Relaxed structures: Fd-3m Ge(110) on Fd-3m ZnCr2O4(110)

2 cells of Ge(110) on 1 of ZnCr2O4(110), with [001] along [1-10]; the film is strained by +4.3% and +3.0% in the plane and −1.8% along its normal. The learned potential PET-MAD placed the film on the substrate, for up to three pairs of terminations. DFT then relaxed up to 6 Å on each side of the interface, with the rest of the substrate held and the rest of the film rigid, and the same atoms of each slab alone.

The interface (Cr28Ge44H4O56Zn14), relaxed in r2SCAN+rVV10:
146
Lattice="5.899 0 0 0 8.2434 0 0 0 56" pbc="T T F"
O 0.013 5.864 6.566
O 0.001 2.295 6.968
Cr 0.004 4.18 7.001
Zn 0.002 7.149 7.985
O 1.529 0.111 8.3
O 4.374 0.111 8.298
O 1.392 3.936 8.34
O 4.508 3.94 8.335
Cr 1.342 1.935 8.375
Cr 4.558 1.937 8.371
Zn 2.95 4.939 8.59
O 2.952 1.991 9.481
Cr 2.953 8.187 9.564
O 5.898 2.176 9.742
Cr 0 4.127 9.829
O 0 6.064 9.867
O 2.95 6.27 9.885
Zn 2.949 3.043 11.198
O 1.359 4.211 11.239
O 4.539 4.211 11.238
Cr 1.462 6.216 11.222
Cr 4.438 6.215 11.222
O 1.643 8.156 11.206
O 4.256 8.156 11.206
Zn 0 0.934 11.274
O 0 6.109 12.549
O 2.95 6.256 12.549
Cr 2.95 0 12.69
Cr 0 4.122 12.69
O 2.95 1.987 12.83
O 0 2.135 12.83
O 1.615 0.074 14.165
O 4.284 0.074 14.165
Cr 1.475 2.061 14.165
Cr 4.424 2.061 14.165
O 1.334 4.048 14.165
O 4.565 4.048 14.165
Zn 2.95 5.152 14.165
Zn 0 7.213 14.165
O 2.95 1.987 15.499
O 0 2.135 15.499
Cr 2.95 0 15.639
Cr 0 4.122 15.639
O 0 6.109 15.78
O 2.95 6.256 15.78
Zn 0 1.03 17.114
Zn 2.95 3.091 17.114
O 1.334 4.196 17.114
O 4.565 4.196 17.114
Cr 1.475 6.183 17.114
Cr 4.424 6.183 17.114
O 1.615 8.17 17.114
O 4.284 8.17 17.114
O 0 6.109 18.448
O 2.95 6.256 18.448
Cr 2.95 0 18.589
Cr 0 4.122 18.589
O 2.95 1.987 18.729
O 0 2.135 18.729
O 1.615 0.074 20.064
O 4.284 0.074 20.064
Cr 1.475 2.061 20.064
Cr 4.424 2.061 20.064
O 1.334 4.048 20.064
O 4.565 4.048 20.064
Zn 2.95 5.152 20.064
Zn 0 7.213 20.064
O 2.95 1.987 21.398
O 0 2.135 21.398
Cr 2.95 0 21.538
Cr 0 4.122 21.538
O 0 6.109 21.679
O 2.95 6.256 21.679
Zn 5.891 0.977 22.978
Zn 2.954 3.067 23.012
O 1.362 4.2 22.96
O 4.548 4.2 22.965
Cr 1.473 6.185 23.008
Cr 4.417 6.188 23.012
O 1.637 8.163 23.03
O 4.261 8.156 23.055
O 5.887 6.104 24.329
Cr 0.015 4.107 24.384
O 2.938 6.263 24.376
O 2.868 1.967 24.634
O 5.81 2.114 24.556
Cr 2.886 8.239 24.585
O 4.556 4.041 25.733
O 1.329 4.022 25.829
O 1.519 0.146 25.892
Cr 4.376 2.069 25.87
Zn 2.924 5.071 25.889
Zn 0.027 7.238 25.946
Cr 1.376 2.059 25.965
O 4.247 0.066 26.261
O 5.722 2.257 27.185
Cr 5.789 4.195 27.232
O 0.595 6.04 27.396
Ge 3.622 0.087 28.11
Ge 2.514 2.285 28.24
Ge 3.642 4.433 28.526
Ge 2.065 6.359 28.47
Ge 5.219 0.193 30.114
Ge 0.816 2.242 30.078
Ge 5.3 4.381 30.348
Ge 0.761 6.467 30.491
Ge 3.769 0.262 32.174
Ge 2.242 2.267 32.157
Ge 3.752 4.294 32.261
Ge 2.384 6.418 32.304
Ge 5.27 0.214 34.203
Ge 0.814 2.275 34.204
Ge 5.27 4.336 34.203
Ge 0.814 6.397 34.204
Ge 3.764 0.214 36.169
Ge 2.32 2.275 36.169
Ge 3.764 4.336 36.169
Ge 2.32 6.396 36.169
Ge 5.27 0.214 38.134
Ge 0.814 2.275 38.135
Ge 5.27 4.336 38.134
Ge 0.814 6.397 38.135
Ge 3.764 0.214 40.1
Ge 2.32 2.275 40.099
Ge 3.764 4.336 40.1
Ge 2.32 6.396 40.099
Ge 5.27 0.214 42.065
Ge 0.814 2.275 42.065
Ge 5.27 4.336 42.065
Ge 0.814 6.397 42.065
Ge 3.768 0.218 44.032
Ge 2.32 2.279 44.032
Ge 3.768 4.339 44.032
Ge 2.32 6.401 44.032
Ge 5.279 0.219 45.998
Ge 0.81 2.28 45.998
Ge 5.279 4.341 45.998
Ge 0.81 6.402 45.998
Ge 3.729 0.224 47.899
Ge 2.363 2.285 47.897
Ge 3.729 4.346 47.899
Ge 2.363 6.406 47.897
H 4.55 0.22 49.204
H 1.546 2.284 49.205
H 4.55 4.342 49.204
H 1.546 6.405 49.205

The strained slab of Fd-3m Ge(110) alone (Ge44H4), relaxed in r2SCAN+rVV10:
48
Lattice="5.899 0 0 0 8.2434 0 0 0 34.56" pbc="T T F"
Ge 2.303 2.186 6.762
Ge 2.303 6.308 6.761
Ge 3.491 0.126 7.497
Ge 3.491 4.247 7.497
Ge 5.453 0.124 8.897
Ge 0.96 2.185 8.884
Ge 5.453 4.246 8.897
Ge 0.96 6.307 8.884
Ge 3.858 0.123 10.862
Ge 2.414 2.184 10.875
Ge 3.858 4.245 10.863
Ge 2.414 6.306 10.875
Ge 5.372 0.121 12.846
Ge 0.916 2.182 12.846
Ge 5.372 4.242 12.846
Ge 0.916 6.304 12.846
Ge 3.866 0.121 14.812
Ge 2.422 2.181 14.811
Ge 3.866 4.243 14.812
Ge 2.422 6.303 14.811
Ge 5.372 0.121 16.777
Ge 0.916 2.182 16.777
Ge 5.372 4.242 16.777
Ge 0.916 6.304 16.777
Ge 3.866 0.121 18.742
Ge 2.422 2.181 18.742
Ge 3.866 4.243 18.742
Ge 2.422 6.303 18.742
Ge 5.372 0.121 20.707
Ge 0.916 2.182 20.708
Ge 5.372 4.242 20.707
Ge 0.916 6.304 20.708
Ge 3.87 0.124 22.675
Ge 2.422 2.186 22.674
Ge 3.87 4.246 22.675
Ge 2.422 6.307 22.674
Ge 5.38 0.126 24.64
Ge 0.912 2.186 24.641
Ge 5.38 4.247 24.64
Ge 0.912 6.308 24.641
Ge 3.831 0.131 26.542
Ge 2.465 2.191 26.539
Ge 3.831 4.253 26.542
Ge 2.465 6.313 26.539
H 4.652 0.127 27.846
H 1.648 2.19 27.848
H 4.652 4.248 27.846
H 1.648 6.312 27.848
